Relaxed structures: Mo(110) on TiO2(110) (rutile structure)

The metal film is strained to fit the substrate, and the learned potential PET-MAD placed it. DFT then relaxed the substrate's upper half and the film's two nearest planes, with the rest of the film rigid.

The substrate's slab alone (36 O and 18 Ti atoms), relaxed in r2SCAN+rVV10:
54
Lattice="-6.4818 0 0 0 -8.8555 0 0 0 28.1593" pbc="T T F"
O -3.239 -8.846 5.5
O -3.239 -5.894 5.5
O -3.239 -2.942 5.5
O -5.279 -7.372 6.556
Ti -3.239 -7.364 6.58
O -1.199 -7.371 6.554
O -5.279 -4.42 6.556
Ti -3.239 -4.412 6.58
O -1.199 -4.42 6.554
O -5.279 -1.468 6.556
Ti -3.239 -1.46 6.58
O -1.199 -1.468 6.554
Ti -6.48 -8.854 6.844
Ti -6.48 -5.902 6.844
Ti -6.48 -2.95 6.844
O -3.239 -8.854 8.021
O -3.239 -5.902 8.021
O -3.239 -2.95 8.021
O 0 -8.854 8.69
O 0 -5.902 8.69
O 0 -2.95 8.69
O -4.509 -7.38 9.963
O -1.972 -7.38 9.963
Ti 0 -7.38 9.963
Ti -3.241 -5.904 9.963
O -4.509 -4.428 9.963
O -1.972 -4.428 9.963
Ti 0 -4.428 9.963
Ti -3.241 -2.952 9.963
O -4.509 -1.476 9.963
O -1.972 -1.476 9.963
Ti 0 -1.476 9.963
Ti -3.241 0 9.963
O 0 -8.854 11.236
O 0 -5.902 11.236
O 0 -2.95 11.236
O -3.24 -5.909 11.905
O -3.24 -2.957 11.905
O -3.24 -0.005 11.905
Ti -6.481 -8.852 13.083
Ti -6.481 -5.9 13.083
Ti -6.481 -2.948 13.083
Ti -3.24 -7.361 13.347
Ti -3.24 -4.409 13.347
Ti -3.24 -1.457 13.347
O -5.279 -7.376 13.37
O -1.2 -7.376 13.371
O -5.279 -4.425 13.37
O -1.2 -4.425 13.371
O -5.279 -1.473 13.37
O -1.2 -1.473 13.371
O -3.24 -8.849 14.428
O -3.24 -5.897 14.428
O -3.24 -2.945 14.428

The strained film alone (32 Mo atoms), relaxed in r2SCAN+rVV10:
32
Lattice="-6.4818 0 0 0 -8.8555 0 0 0 28.1593" pbc="T T F"
Mo -3.925 -8.68 16.725
Mo -0.684 -8.68 16.725
Mo -5.545 -6.466 16.725
Mo -2.305 -6.466 16.725
Mo -3.925 -4.252 16.725
Mo -0.684 -4.252 16.725
Mo -5.545 -2.039 16.725
Mo -2.305 -2.039 16.725
Mo -5.551 -8.676 18.835
Mo -2.31 -8.676 18.835
Mo -3.93 -6.462 18.835
Mo -0.689 -6.462 18.835
Mo -5.551 -4.248 18.835
Mo -2.31 -4.248 18.835
Mo -3.93 -2.034 18.835
Mo -0.689 -2.034 18.835
Mo -3.932 -8.674 21.06
Mo -0.691 -8.674 21.06
Mo -5.553 -6.46 21.06
Mo -2.312 -6.46 21.06
Mo -3.932 -4.246 21.06
Mo -0.691 -4.246 21.06
Mo -5.553 -2.032 21.06
Mo -2.312 -2.032 21.06
Mo -5.553 -8.674 23.282
Mo -2.312 -8.674 23.282
Mo -3.932 -6.46 23.282
Mo -0.691 -6.46 23.282
Mo -5.553 -4.246 23.282
Mo -2.312 -4.246 23.282
Mo -3.932 -2.032 23.282
Mo -0.691 -2.032 23.282
